Relaxed structures: amorphous SiO2/HfO2 with an oxide layer of 75% Sm and 25% Bi

Each slab has the added oxide between SiO2 below and HfO2 above. Learned potentials melted, quenched and relaxed it. DFT then relaxed only its middle, for up to 12 steps.

A slab (Bi2Hf24O108Si24Sm6), relaxed in r2SCAN:
164
Lattice="10.5 0 0 0 10.5 0 0 0 29" pbc="T T F"
O 8.038 7.598 5.049
O 1.297 8.131 5.135
O 9.515 9.741 5.072
O 1.598 0.231 5.299
O 1.614 5.299 5.252
O 8.597 4.931 5.435
O 2.584 2.646 5.549
O 6.602 9.758 5.528
Si 0.568 9.525 5.632
Si 8.099 9.102 5.679
O 4.185 0.449 6.01
O 0.085 3.268 6.047
Si 8.619 6.443 6.013
Si 1.216 6.733 5.976
Si 2.69 1.112 6.132
Si 1.607 3.85 6.057
O 10.165 6.702 6.415
Si 9.147 3.828 6.511
O 7.977 2.748 6.676
Si 5.559 10.349 6.668
O 2.138 6.81 7.311
O 8.351 9.051 7.291
O 0.426 9.484 7.259
O 6.371 1.012 7.415
O 7.773 6.522 7.386
O 2.039 4.202 7.575
O 2.243 1.185 7.701
O 9.152 0.88 7.877
Si 7.746 1.691 7.872
O 5.19 9.317 7.9
O 9.245 4.48 8.019
Si 9.56 9.828 8.046
Si 2.451 5.575 8.323
O 6.657 4.666 8.646
Si 8.066 5.465 8.566
O 4.051 5.562 8.569
Si 2.206 0.969 9.34
O 7.589 2.45 9.265
Si 5.408 5.335 9.395
Si 5.006 10.029 9.415
O 6.085 6.797 9.605
O 9.488 9.346 9.588
O 3.412 10.364 9.631
O 1.677 5.814 9.711
O 5.87 0.792 9.949
O 0.779 0.476 10.05
O 2.532 2.336 10.138
O 8.62 5.714 10.064
O 5.546 9.02 10.545
Si 7.115 1.644 10.574
Si 9.846 10.459 10.729
O 5.094 4.562 10.762
O 8.55 0.926 10.924
Si 6.343 7.67 10.912
Si 1.476 5.736 11.319
O 7.923 7.732 11.34
Si 8.912 6.392 11.495
O 0.036 6.471 11.645
Si 2.364 2.759 11.731
O 6.515 2.557 11.751
O 1.517 4.176 11.785
Si 5.319 3.654 12.096
O 2.646 6.482 12.139
O 5.468 7.114 12.119
O 9.91 9.808 12.242
O 3.882 2.909 12.319
Bi 3.495 8.379 12.299
O 1.579 1.664 12.584
O 8.415 5.621 12.854
O 7.286 10.353 13.18
O 5.742 4.457 13.401
Si 8.696 9.635 13.424
O 1.94 8.709 13.708
O 8.39 8.116 13.981
Sm 6.316 6.457 14.074
Sm 1.184 0.252 14.218
O 4.652 8.266 14.26
Bi 9.297 4.756 14.678
O 9.485 10.243 14.739
Sm 5.858 10.142 14.848
O 3.627 0.341 14.894
Sm 2.818 7.787 15.53
O 0.007 6.204 15.696
O 7.85 5.766 15.753
O 1.538 1.879 15.952
O 5.017 6.066 16.041
Sm 9.319 8.257 16.008
O 4.031 3.529 16.145
Hf 3.555 1.607 16.317
O 1.083 9.126 16.269
O 6.791 8.858 16.447
O 2.49 5.676 16.5
O 5.599 1.258 16.654
Si 3.966 5.019 16.679
O 10.069 3.789 17.088
Hf 0.708 5.446 17.498
Hf 0.69 2.262 17.72
Sm 6.71 5.847 17.743
O 3.075 8.104 17.855
O 0.046 0.365 18.046
O 2.739 0.608 17.986
O 8.271 7.577 18.106
O 7.92 0.391 18.162
O 7.373 3.692 18.174
O 0.418 7.393 18.174
Hf 1.341 9.266 18.235
O 1.927 3.801 18.262
O 4.425 5.086 18.293
Hf 6.495 1.858 18.361
Hf 6.788 9.109 18.414
O 5.609 7.553 19.052
O 5.494 10.494 19.146
O 4.749 2.462 19.236
O 10.173 5.373 19.343
O 10.107 2.338 19.544
Hf 3.737 7.44 19.575
Hf 9.26 0.399 19.693
Hf 3.735 0.637 19.739
Hf 3.355 3.91 19.662
Hf 8.784 3.897 19.678
Hf 9.414 7.337 19.715
O 10.442 9.167 19.871
O 7.795 5.714 20.148
O 2.764 9.249 20.103
O 7.652 2.089 20.203
O 2.671 5.795 20.159
O 7.905 9.17 20.178
O 2.446 2.165 20.252
O 3.734 0.452 21.818
O 8.984 0.452 21.823
O 3.731 3.952 21.82
O 8.983 3.952 21.824
O 3.734 7.452 21.817
O 8.986 7.451 21.823
O 1.205 0.452 22.011
O 6.456 0.452 22.015
O 1.204 3.953 22.015
O 6.454 3.95 22.014
O 1.205 7.453 22.014
O 6.458 7.451 22.014
Hf 2.32 2.203 22.302
Hf 7.571 2.202 22.307
Hf 2.319 5.703 22.301
Hf 7.571 5.7 22.305
Hf 2.321 9.202 22.299
Hf 7.572 9.201 22.304
Hf 4.984 0.45 23.404
Hf 10.237 0.451 23.406
Hf 4.983 3.949 23.405
Hf 10.234 3.951 23.409
Hf 4.984 7.451 23.402
Hf 10.235 7.452 23.407
O 0.882 2.2 23.828
O 3.688 2.204 23.777
O 6.131 2.201 23.832
O 8.94 2.204 23.782
O 0.881 5.702 23.829
O 3.687 5.706 23.776
O 6.129 5.7 23.827
O 8.938 5.703 23.781
O 0.882 9.202 23.827
O 3.689 9.205 23.774
O 6.131 9.2 23.827
O 8.94 9.204 23.78

A slab (Bi2Hf24O108Si24Sm6), relaxed in r2SCAN:
164
Lattice="10.5 0 0 0 10.5 0 0 0 29" pbc="T T F"
O 3.55 8.438 5.09
O 6.117 7.909 5.152
O 8.722 7.001 5.323
O 0.806 8.001 5.284
O 2.307 5.9 5.531
O 5.354 0.035 5.749
Si 2.321 7.546 5.712
O 6.654 5.325 5.792
Si 4.986 8.916 5.777
Si 7.18 6.887 5.882
O 6.625 2.439 6.154
Si 10.06 7.42 6.189
O 7.717 10.283 6.618
Si 6.469 0.862 6.674
O 0.992 3.598 6.725
Si 6.401 3.985 6.735
Si 1.484 5.181 6.78
O 0.138 6.085 6.949
O 9.618 8.591 7.24
O 4.889 4.062 7.304
O 2.421 7.739 7.327
O 7.299 7.582 7.368
O 4.834 8.659 7.383
Si 8.091 9.01 7.605
O 7.447 4.266 7.934
O 2.571 5.163 8.005
Si 1.266 2.675 8.06
O 0.709 1.144 8.172
Si 3.432 8.661 8.177
O 2.777 10.134 8.17
O 6.251 1.048 8.299
O 2.889 2.609 8.251
Si 3.678 4.028 8.371
Si 1.492 0.047 9.052
O 8.295 9.2 9.237
O 0.549 9.306 9.346
O 0.596 3.35 9.364
Si 7.363 4.395 9.549
O 3.702 8.038 9.619
Si 5.999 1.566 9.816
O 4.116 4.438 9.866
O 9.843 7.032 9.855
O 6.753 2.983 10.05
Si 9.735 8.646 9.985
O 4.42 1.803 10.118
O 6.369 5.567 10.098
O 8.767 4.688 10.23
O 2.05 0.615 10.462
O 6.502 0.645 10.997
Si 0.775 3.435 10.974
Si 5.059 5.132 10.984
Si 9.647 5.839 10.981
Si 3.117 1.67 11.056
Si 3.439 7.784 11.198
O 2.321 3.042 11.341
O 0.501 4.977 11.344
O 9.544 9.112 11.513
O 4.424 6.517 11.616
O 1.946 7.556 11.611
O 10.322 2.359 11.758
Sm 7.273 9.236 11.812
O 4.151 9.093 11.909
O 5.421 4.309 12.323
O 9.139 6.531 12.316
O 3.679 1.113 12.49
Sm 0.38 7.864 13.143
Si 3.567 10.066 13.082
Sm 6.112 2.089 13.153
Si 9.775 2.21 13.287
O 8.234 2.634 13.446
O 6.38 8.088 13.445
O 7.025 0.066 13.525
O 2.136 9.602 13.635
O 9.978 0.74 13.981
Sm 5.452 6.143 14.04
O 0.148 3.272 14.167
O 0.732 5.887 14.421
O 4.586 10.162 14.359
O 3.664 7.354 14.839
O 9.452 8.759 14.879
Si 10.419 4.624 15.021
Hf 6.42 9.325 15.021
Si 9.582 10.328 15.304
O 6.2 2.773 15.4
O 8.881 4.966 15.386
O 4.51 4.687 15.485
O 6.745 7.307 15.785
Bi 2.99 9.174 15.831
O 8.065 0.214 15.863
Bi 8.115 2.488 16.041
Sm 2.579 5.734 15.954
Sm 8.91 6.997 16.424
O 0.186 0.114 16.467
O 0.674 4.353 16.476
O 1.236 7.642 16.517
O 5.105 9.046 16.726
Hf 5.245 3.846 17.201
O 3.823 2.635 17.507
O 4.713 5.875 17.757
Hf 5.995 7.535 17.81
O 7.717 8.732 17.849
O 6.993 2.785 17.906
O 7.394 5.944 17.936
O 2.165 5.807 18.238
O 2.267 9.434 18.198
Hf 0.68 0.432 18.42
O 1.391 2.326 18.372
Hf 0.75 4.224 18.527
Hf 1.086 7.66 18.499
O 10.05 6.28 18.565
O 9.332 0.964 18.919
O 10.281 9.084 19.126
O 9.477 3.839 19.275
O 4.685 7.814 19.433
O 4.46 0.71 19.532
Hf 3.315 2.354 19.472
O 4.537 4.024 19.515
Hf 7.998 2.37 19.622
Hf 8.35 5.705 19.637
Hf 3.662 5.825 19.632
Hf 8.349 9.472 19.568
Hf 3.558 9.525 19.767
O 2.027 4.17 20.135
O 7.535 7.59 20.144
O 1.948 0.553 20.153
O 7.204 0.559 20.173
O 7.188 4.168 20.227
O 2.196 7.572 20.172
O 3.249 2.369 21.798
O 8.498 2.366 21.796
O 3.25 5.858 21.796
O 8.498 5.863 21.796
O 3.252 9.358 21.792
O 8.504 9.361 21.796
O 0.719 2.361 21.987
O 5.97 2.363 21.99
O 0.72 5.86 21.987
O 5.971 5.861 21.992
O 0.725 9.361 21.994
O 5.975 9.36 21.985
Hf 1.836 0.613 22.277
Hf 7.088 0.613 22.272
Hf 1.839 4.112 22.279
Hf 7.088 4.112 22.279
Hf 1.839 7.61 22.274
Hf 7.091 7.611 22.278
Hf 4.501 2.361 23.383
Hf 9.75 2.362 23.381
Hf 4.502 5.859 23.384
Hf 9.752 5.861 23.381
Hf 4.504 9.359 23.376
Hf 9.751 9.36 23.383
O 3.205 0.614 23.748
O 8.452 0.615 23.749
O 3.208 7.612 23.747
O 0.395 0.613 23.806
O 5.646 0.608 23.797
O 0.399 4.109 23.804
O 3.206 4.119 23.757
O 5.65 4.108 23.808
O 8.456 4.119 23.754
O 0.401 7.609 23.804
O 5.651 7.613 23.805
O 8.459 7.613 23.753

A slab (Bi2Hf24O108Si24Sm6), relaxed in r2SCAN:
164
Lattice="10.5 0 0 0 10.5 0 0 0 29" pbc="T T F"
O 10.174 3.996 5.114
O 0.719 6.55 5.182
O 10.313 9.225 5.275
O 7.575 3.194 5.416
O 9.475 1.37 5.505
O 2.319 4.42 5.493
O 6.128 1.006 5.592
Si 0.816 5 5.747
Si 9.132 2.937 5.823
O 4.923 3.544 5.767
Si 0.765 8.012 5.886
O 2.261 8.677 5.946
O 4.152 6.164 6.035
Si 6.217 2.586 6.093
Si 10.264 0.127 6.159
O 5.412 8.695 6.169
O 3.888 0.28 6.346
Si 3.755 4.588 6.265
O 1.303 0.606 6.375
Si 5.433 10.312 6.487
Si 2.505 10.096 6.748
Si 4.936 7.294 6.911
O 0.504 5.069 7.344
O 9.269 3.171 7.427
O 6.242 6.45 7.359
O 0.287 7.834 7.43
O 9.679 10.195 7.622
O 6.409 2.52 7.718
O 3.454 4.271 7.829
O 8.171 8.088 7.78
O 6.099 10.469 7.969
Si 9.75 4.507 8.212
O 4.032 7.667 8.216
Si 9.619 8.668 8.18
O 8.523 5.543 8.338
O 2.544 9.824 8.34
Si 7.463 6.754 8.351
Si 6.594 1.3 8.78
Si 3.375 8.747 9.226
Si 3.307 4.258 9.424
O 7.989 1.187 9.595
O 10.232 4.045 9.696
O 9.808 8.34 9.735
O 6.813 7.04 9.83
O 5.383 1.523 9.892
O 2.372 2.938 9.864
O 2.088 5.281 9.874
O 4.606 9.507 9.916
O 4.607 4.532 10.329
Si 1.206 3.987 10.377
O 2.442 8.07 10.357
Si 5.216 0.206 10.802
O 7.152 3.924 10.77
Si 8.113 0.755 11.197
Si 9.542 8.609 11.303
Si 6.738 7.249 11.434
O 9.294 10.179 11.433
O 6.717 10.418 11.383
Si 5.775 4.319 11.458
O 8.25 7.741 11.847
Si 1.939 7.764 11.871
O 0.901 3.865 11.954
O 5.517 8.164 12.004
O 4.313 0.158 12.135
O 0.406 8.251 12.082
O 6.307 5.834 12.171
O 8.38 1.868 12.296
O 2 6.239 12.343
Sm 8.564 4.006 12.472
O 5.371 3.556 12.818
Si 4.482 9.15 12.785
O 2.979 8.546 12.867
Si 1.263 5.015 13.13
O 10.232 5.369 13.526
O 2.243 4.484 14.246
O 5.042 9.41 14.253
O 7.561 4.158 14.556
Sm 5.712 2.188 14.728
Sm 5.774 5.704 14.772
O 3.321 1.558 14.959
O 7.452 7.079 14.96
O 7.591 0.806 15.259
Sm 9.225 5.738 15.515
Bi 9.334 1.879 15.604
Bi 3.37 10.056 15.635
Sm 6.888 9.104 15.783
Sm 2.514 3.283 16.078
O 4.926 3.893 16.056
O 5.069 7.523 16.203
O 10.225 7.535 16.196
O 0.077 0.418 16.341
O 5.205 0.363 16.294
O 0.28 4.162 16.421
O 9.127 2.263 17.918
O 6.33 5.723 17.904
O 6.407 2.249 17.96
O 1.19 2.289 18.032
O 3.839 2.278 18.017
O 3.775 5.584 17.993
O 9.015 5.681 17.964
O 6.296 9.183 18.026
O 8.949 9.339 18.031
O 3.745 9.462 17.975
Hf 5.072 7.37 18.146
Hf 10.192 7.575 18.079
Hf 5.231 3.968 18.209
Hf 5.233 0.565 18.323
Hf 10.468 0.442 18.361
Hf 10.48 4.079 18.392
O 1.025 9.031 18.506
O 1 6.087 18.629
Hf 7.795 2.255 19.531
Hf 7.71 5.748 19.544
Hf 2.542 2.263 19.585
Hf 2.637 5.614 19.621
Hf 7.695 9.193 19.596
Hf 2.629 9.414 19.613
O 6.648 3.995 19.746
O 6.673 0.502 19.789
O 1.431 0.564 19.835
O 6.524 7.436 19.758
O 1.437 3.964 19.851
O 3.613 7.513 19.903
O 3.959 0.53 20.035
O 9.188 0.564 20.016
O 3.979 3.976 20.014
O 9.153 3.972 20.017
O 9.102 7.496 20.001
O 2.763 2.263 21.7
O 8.013 2.265 21.705
O 2.754 5.749 21.703
O 8.004 5.749 21.705
O 2.761 9.252 21.702
O 8.013 9.252 21.703
O 0.037 2.254 21.895
O 5.288 2.258 21.897
O 0.03 5.751 21.899
O 5.28 5.757 21.904
O 0.037 9.249 21.891
O 5.283 9.254 21.898
Hf 4.172 0.507 22.186
Hf 9.424 0.501 22.185
Hf 4.167 4.005 22.19
Hf 9.414 4.001 22.19
Hf 4.167 7.504 22.19
Hf 9.418 7.5 22.187
Hf 1.504 2.254 23.282
Hf 6.755 2.257 23.287
Hf 1.499 5.749 23.287
Hf 6.75 5.754 23.29
Hf 1.503 9.249 23.282
Hf 6.753 9.254 23.284
O 0.356 0.499 23.71
O 2.795 0.506 23.651
O 5.606 0.505 23.713
O 8.046 0.506 23.651
O 0.349 4.001 23.716
O 2.791 4.003 23.661
O 5.599 4.005 23.719
O 8.04 4.005 23.666
O 0.352 7.502 23.715
O 2.791 7.502 23.657
O 5.602 7.509 23.72
O 8.043 7.502 23.656

A slab (Bi2Hf24O108Si24Sm6), relaxed in r2SCAN:
164
Lattice="10.5 0 0 0 10.5 0 0 0 30" pbc="T T F"
O 3.506 0.895 5.412
O 6.03 0.002 5.54
O 8.492 1.073 5.64
O 0.724 1.404 5.563
O 3.828 8.836 5.851
Si 4.524 10.298 6.075
Si 2.151 1.126 6.295
Si 9.848 1.529 6.42
O 1.508 7.546 6.413
Si 7.138 0.727 6.485
O 4.62 3.964 6.524
O 7.426 4.479 6.469
O 1.972 4.996 6.621
O 9.909 5.659 6.703
O 9.697 3.078 6.826
Si 2.565 8.672 6.896
O 1.912 10.171 7.017
O 6.497 2.115 7.056
Si 6.124 3.7 7.127
Si 0.924 6.165 7.087
O 2.488 2.455 7.191
Si 3.104 3.962 7.192
Si 8.919 4.444 7.174
O 4.598 0.019 7.713
O 9.974 0.565 7.733
O 7.571 10.186 7.669
O 3.237 8.404 8.37
Si 8.942 10.105 8.551
O 6.092 4.233 8.671
O 3.309 4.565 8.657
O 0.801 6.593 8.656
O 8.658 4.427 8.793
O 9.435 8.549 8.785
Si 4.135 9.627 8.998
Si 10.422 7.536 9.634
Si 7.328 4.263 9.651
O 3.192 0.094 9.87
O 8.643 0.327 9.948
O 5.28 9.125 10.01
O 2.551 2.609 10.184
Si 3.256 4.066 10.252
O 7.511 2.864 10.425
O 9.618 6.511 10.601
O 0.849 8.48 10.57
O 7.103 5.478 10.665
Si 2.49 1.139 10.864
O 0.929 0.619 11.072
O 4.689 3.985 11.104
O 2.353 5.049 11.184
Si 8.375 0.208 11.525
O 6.818 7.893 11.608
Si 5.811 9.151 11.554
Si 0.536 9.631 11.671
O 6.785 10.47 11.755
Si 8.133 3.011 11.908
O 9.34 4.09 11.892
Si 9.623 5.696 12.002
Si 6.993 6.373 11.986
O 9.422 9.59 12.031
O 3.121 1.183 12.327
O 8.736 1.581 12.342
Si 5.33 4.153 12.62
O 6.821 3.412 12.782
Si 1.927 5.116 12.776
O 5.707 5.782 12.822
O 0.499 5.954 12.763
O 4.83 9.128 12.8
O 8.349 6.245 12.861
O 1.312 9.502 13.046
O 1.676 3.686 13.483
Sm 4.966 1.094 13.709
O 4.498 3.437 13.747
O 2.907 5.983 13.728
Sm 1.437 1.338 14.025
Sm 4.67 7.393 14.564
O 6.614 0.263 14.825
Bi 1.045 8.05 14.788
O 2.99 8.56 15.078
O 3.315 1.31 15.202
Sm 2.838 4.12 15.513
O 0.82 10.167 15.526
O 4.819 5.414 15.729
O 0.883 2.623 16.014
O 1.552 5.661 16.483
O 8.46 8.936 16.654
O 5.204 9.034 16.663
Hf 6.856 10.312 16.659
O 8.846 1.083 16.847
Bi 9.513 3.116 16.758
Sm 3.103 10.076 16.775
O 1.141 8.176 17.09
Hf 10.11 10.004 17.124
O 9.699 6.454 17.407
O 5.92 1.333 17.572
Hf 5.292 5.402 17.599
Si 0.83 6.601 17.59
O 6.633 6.882 17.733
O 3.899 6.692 18.197
O 3.806 3.986 18.271
Hf 8.419 7.611 18.437
O 0.643 0.626 18.466
O 6.534 4.001 18.55
O 10.382 3.471 18.687
O 3.28 1.442 18.807
O 9.924 8.911 18.834
O 3.516 9.298 18.797
O 6.942 9.285 18.784
Hf 5.163 8.151 18.88
Hf 5.117 2.437 18.988
O 1.1 6.125 19.169
Hf 1.522 2.266 19.259
O 8.576 6.115 19.868
O 5.532 6.332 20.044
Sm 3.293 5.438 20.139
O 8.773 0.903 20.177
Hf 10.185 4.843 20.246
O 5.332 0.971 20.361
Hf 6.891 4.897 20.386
Hf 10.398 10.131 20.385
Hf 3.349 10.371 20.439
Hf 7.152 10.4 20.474
O 1.556 3.844 20.682
O 1.549 1.099 20.792
O 5.163 3.712 20.775
O 5.042 8.941 20.814
O 8.606 3.77 20.864
O 8.588 8.931 20.921
O 1.682 9.056 20.86
O 3.363 4.895 22.482
O 6.867 4.894 22.478
O 10.378 4.894 22.482
O 3.371 10.143 22.49
O 6.875 10.144 22.491
O 10.376 10.145 22.486
O 3.374 2.367 22.682
O 6.879 2.369 22.68
O 10.377 2.368 22.684
O 3.37 7.619 22.683
O 6.872 7.618 22.674
O 10.371 7.619 22.677
Hf 1.625 3.485 22.97
Hf 5.124 3.484 22.964
Hf 8.628 3.483 22.966
Hf 1.62 8.736 22.97
Hf 5.122 8.736 22.974
Hf 8.623 8.736 22.97
Hf 3.376 0.898 24.073
Hf 6.877 0.901 24.073
Hf 10.377 0.897 24.074
Hf 3.368 6.146 24.067
Hf 6.87 6.148 24.062
Hf 10.37 6.15 24.067
O 1.621 4.856 24.444
O 5.118 4.855 24.433
O 8.621 4.857 24.434
O 1.623 10.105 24.445
O 5.125 10.106 24.447
O 8.63 10.105 24.443
O 1.627 2.047 24.5
O 5.128 2.048 24.493
O 8.626 2.048 24.5
O 1.617 7.298 24.497
O 5.122 7.295 24.495
O 8.618 7.298 24.494

A slab (Bi2Hf24O108Si24Sm6), relaxed in r2SCAN:
164
Lattice="10.5 0 0 0 10.5 0 0 0 29" pbc="T T F"
O 4.682 3.587 5.029
O 3.889 1.062 5.113
O 7.399 4.626 5.141
O 5.248 6.187 5.106
O 4.439 8.883 5.203
O 0.279 1.008 5.546
O 2.062 2.992 5.466
Si 5.783 4.693 5.524
O 9.86 3.636 5.717
Si 3.622 2.554 5.752
O 8.658 9.953 5.802
O 9.553 6.292 5.875
Si 5.192 7.603 5.901
Si 4.602 10.347 5.91
Si 0.587 2.57 6.038
Si 8.778 4.847 6.041
O 6.201 0.14 6.078
O 6.732 8.081 6.178
O 0.325 8.695 6.313
Si 10.162 10.208 6.343
Si 7.301 9.563 6.581
Si 10.303 7.266 6.966
O 5.727 4.439 7.117
O 4.367 7.405 7.271
O 3.867 2.398 7.372
O 4.069 10.345 7.456
O 8.222 4.952 7.588
O 1.017 6.368 7.582
O 0.714 2.523 7.653
O 10.142 0.188 7.897
O 9.318 7.638 8.211
O 7.586 9.566 8.183
Si 6.739 4.906 8.274
Si 4.22 1.172 8.398
Si 10.347 1.604 8.664
Si 4.479 6.776 8.745
Si 1.675 5.529 8.794
O 3.267 5.669 8.779
O 5.981 6.189 8.901
O 8.915 2.268 9.021
O 5.607 1.53 9.103
Si 8.521 8.649 9.183
O 6.973 3.891 9.479
O 3.149 0.909 9.589
O 0.894 4.686 9.779
O 4.176 7.777 9.935
O 0.579 1.537 10.098
O 9.511 9.529 10.137
Si 8.131 3.037 10.207
O 7.712 7.739 10.26
Si 5.614 2.194 10.608
O 4.841 3.507 10.969
O 7.193 1.98 11.065
Si 3.327 0.567 11.162
O 8.935 3.967 11.211
O 4.839 1.033 11.548
Si 4.27 8.257 11.477
O 3.215 9.511 11.526
O 5.802 8.837 11.641
Si 0.682 1.628 11.702
Si 7.209 8.006 11.786
Si 9.689 9.481 11.76
O 2.242 1.343 12.06
O 0.087 8.241 12.216
O 10.181 0.45 12.263
O 8.161 9.266 12.346
O 0.392 2.991 12.502
Si 9.736 4.171 12.625
O 10.283 5.683 12.736
O 3.898 7.313 12.677
O 7.123 6.773 12.771
Sm 4.79 3.952 13.229
Sm 6.383 0.308 13.256
Si 0.142 7.112 13.45
O 8.864 3.842 13.92
O 6.273 2.374 13.976
O 1.589 7.077 14.093
Hf 2.988 8.527 14.241
O 4.71 9.773 14.221
O 1.756 9.985 14.344
O 9.518 7.563 14.551
O 3.41 3.237 14.695
Bi 7.503 6.059 14.843
O 5.639 5.16 14.872
O 7.553 10.449 15.153
Sm 2.209 1.447 15.276
Sm 8.444 2.09 15.307
Bi 9.67 9.239 16.044
O 3.474 8.403 16.169
O 0.156 1.621 16.278
Sm 5.612 9.451 16.321
O 6.751 7.496 16.367
Sm 5.04 3.563 16.498
O 3.901 1.454 16.757
O 7.167 2.717 16.881
O 0.815 8.162 17.02
O 8.897 8.162 17.788
Hf 2.619 8.549 17.927
O 5.967 5.275 17.985
O 2.038 0.055 18.08
O 6.125 0.154 18.099
O 8.96 0.277 18.071
O 8.882 5.646 18.158
O 3.582 3.916 18.341
Hf 7.222 6.853 18.296
Hf 0.263 1.362 18.407
O 2.058 6.549 18.541
Hf 0.01 6.918 18.477
O 4.53 8.519 18.574
Hf 3.453 1.698 18.677
Hf 7.365 1.746 18.656
O 9.353 2.795 18.707
O 5.373 2.487 18.872
O 1.653 2.671 19.147
Hf 2.252 4.76 19.6
Hf 5.55 4.358 19.718
O 7.168 8.338 19.674
Hf 8.882 4.377 19.814
Hf 9.005 9.516 19.759
Hf 5.602 9.695 19.789
O 10.443 8.13 19.922
O 0.257 5.328 20.032
O 7.282 3.198 20.085
O 10.477 0.429 20.168
O 4.013 0.476 20.178
O 7.245 5.696 20.193
O 7.358 0.38 20.288
O 3.92 5.514 20.323
O 2.049 4.427 21.895
O 5.547 4.426 21.895
O 9.043 4.428 21.898
O 2.058 9.677 21.892
O 5.559 9.676 21.896
O 9.054 9.679 21.892
O 2.051 1.706 22.085
O 5.552 1.705 22.092
O 9.051 1.709 22.089
O 2.052 6.955 22.09
O 5.554 6.956 22.092
O 9.053 6.956 22.09
Hf 0.301 0.594 22.371
Hf 3.801 0.592 22.375
Hf 7.302 0.592 22.378
Hf 0.301 5.842 22.378
Hf 3.802 5.843 22.376
Hf 7.301 5.841 22.38
Hf 2.049 3.178 23.479
Hf 5.548 3.18 23.481
Hf 9.048 3.179 23.482
Hf 2.055 8.43 23.477
Hf 5.556 8.429 23.482
Hf 9.055 8.429 23.479
O 0.304 9.725 23.845
O 0.301 2.031 23.902
O 3.796 2.034 23.901
O 7.3 2.032 23.906
O 0.294 4.474 23.852
O 3.797 4.477 23.853
O 7.292 4.474 23.856
O 0.305 7.283 23.906
O 3.804 7.286 23.901
O 7.306 7.282 23.907
O 3.806 9.728 23.853
O 7.307 9.725 23.855

A slab (Bi2Hf24O108Si24Sm6), relaxed in r2SCAN:
164
Lattice="10.5 0 0 0 10.5 0 0 0 30" pbc="T T F"
O 6.951 3.549 5.428
O 6.337 0.711 5.497
O 4.456 2.57 5.798
O 8.089 6.135 5.753
O 9.718 8.455 5.81
Si 6.037 2.273 5.939
O 7.079 8.586 5.98
O 1.895 8.942 5.962
O 0.237 0.528 6.104
Si 8.378 7.651 6.345
O 2.039 2.406 6.435
Si 7.242 4.876 6.4
Si 0.393 9.435 6.404
Si 6.135 9.835 6.419
O 3.613 6.975 6.489
O 4.548 9.423 6.469
O 5.799 5.492 6.793
Si 3.227 8.515 6.817
O 9.952 2.892 6.926
Si 0.662 1.818 7.011
Si 3.451 2.865 7.054
O 3.433 4.455 7.336
Si 4.321 5.8 7.36
O 6.229 2.314 7.537
O 8.01 4.345 7.744
O 8.595 7.397 7.933
O 6.647 10.227 7.916
O 0.296 9.447 8.017
Si 8.977 3.139 8.208
O 2.76 8.645 8.391
Si 6.831 1.205 8.537
O 3.767 2.085 8.471
O 0.946 1.65 8.621
O 8.358 1.677 8.639
O 4.397 6.359 8.856
Si 1.286 8.733 9.078
O 0.512 7.299 9.255
Si 9.373 7.34 9.322
O 9.829 3.408 9.584
O 5.982 1.381 9.889
Si 4.402 1.78 9.942
Si 0.588 2.445 9.982
O 8.909 6.004 10.086
O 8.89 8.622 10.223
O 1.741 3.453 10.419
O 1.213 9.608 10.358
Si 4.215 6.747 10.487
O 3.683 0.472 10.573
O 4.271 3.131 10.826
O 3.587 8.276 10.878
O 3.127 5.613 10.964
O 0.404 1.387 11.249
Si 2.984 4.032 11.285
O 5.438 6.621 11.511
Si 9.03 5.673 11.647
Si 3.608 9.738 11.642
Si 0.829 10.365 11.696
Si 8.783 8.741 11.825
O 7.806 4.719 12.083
O 10.424 5.197 12.251
O 7.416 9.38 12.325
O 8.867 7.201 12.425
O 10.066 9.593 12.389
O 2.226 10.136 12.51
O 4.856 9.842 12.674
O 2.728 3.832 12.858
Si 6.264 9.635 13.446
O 8.036 2.461 13.46
Bi 0.713 3.564 13.549
Si 7.663 4.046 13.561
Sm 4.994 6.367 13.693
O 6.732 0.455 14.264
O 6.301 4.517 14.282
O 3.264 7.478 14.417
O 8.831 4.635 14.541
Sm 9.914 6.655 14.54
O 6.106 8.362 14.457
Si 8.02 1.401 14.719
O 1.113 5.224 14.669
O 9.432 0.711 15.036
O 7.479 2.3 16.035
O 0.88 2.498 15.994
O 0.566 7.799 15.985
O 8.082 7.238 16.108
Hf 2.589 8.034 16.108
O 2.052 10.075 16.421
Hf 0.436 0.669 16.532
Sm 7.574 4.868 16.518
O 5.592 6.202 16.475
Hf 6.339 8.213 16.608
O 6.869 10.103 16.728
Sm 1.251 4.561 16.788
Bi 5.82 1.326 16.963
O 9.678 5.431 17.123
O 2.802 6.288 17.137
O 4.352 8.726 17.113
O 3.413 3.674 17.534
O 9.609 10.097 17.649
Sm 9.674 7.591 17.787
Hf 4.425 5.45 17.947
O 6.313 4.404 18.455
O 1.464 1.15 18.726
O 1.43 8.231 18.724
O 7.349 8.324 18.689
Sm 3.063 9.824 18.763
O 6.71 1.09 18.872
O 1.139 4.171 19.023
Hf 8.374 10.377 19.164
Hf 2.797 2.903 19.275
O 4.965 6.689 19.441
O 4.084 1.38 19.498
O 9.293 1.511 19.868
O 4.066 4.254 20.044
O 9.931 6.511 19.991
O 4.785 9.484 20.245
Hf 6.159 7.98 20.34
O 9.849 9.493 20.303
Hf 5.986 4.532 20.449
Hf 0.505 0.904 20.531
Hf 0.75 8.058 20.544
Hf 5.673 0.853 20.593
Hf 0.41 4.921 20.613
O 1.583 2.685 21.043
O 6.655 2.739 21.043
O 1.86 9.791 21.001
O 7.173 9.885 20.973
O 1.768 6.238 21.066
O 7.009 6.21 21.067
O 0.553 1.007 22.683
O 5.801 1.007 22.689
O 0.553 4.508 22.684
O 5.802 4.507 22.69
O 0.553 8.006 22.685
O 5.803 8.006 22.689
O 3.08 1.002 22.885
O 8.328 1.002 22.885
O 3.08 4.502 22.883
O 8.329 4.503 22.884
O 3.081 8.002 22.881
O 8.331 8.001 22.885
Hf 1.968 2.752 23.168
Hf 7.216 2.752 23.173
Hf 1.967 6.252 23.167
Hf 7.217 6.252 23.173
Hf 1.968 9.752 23.168
Hf 7.217 9.751 23.174
Hf 4.553 1.001 24.274
Hf 9.805 1.001 24.269
Hf 4.552 4.501 24.273
Hf 9.804 4.502 24.27
Hf 4.552 8 24.272
Hf 9.805 8 24.271
O 0.6 2.753 24.64
O 5.849 2.754 24.648
O 0.601 6.255 24.642
O 5.848 6.255 24.647
O 0.6 9.756 24.641
O 5.848 9.754 24.646
O 3.407 2.753 24.696
O 8.66 2.752 24.696
O 3.407 6.252 24.695
O 8.659 6.251 24.698
O 3.408 9.752 24.696
O 8.66 9.751 24.697
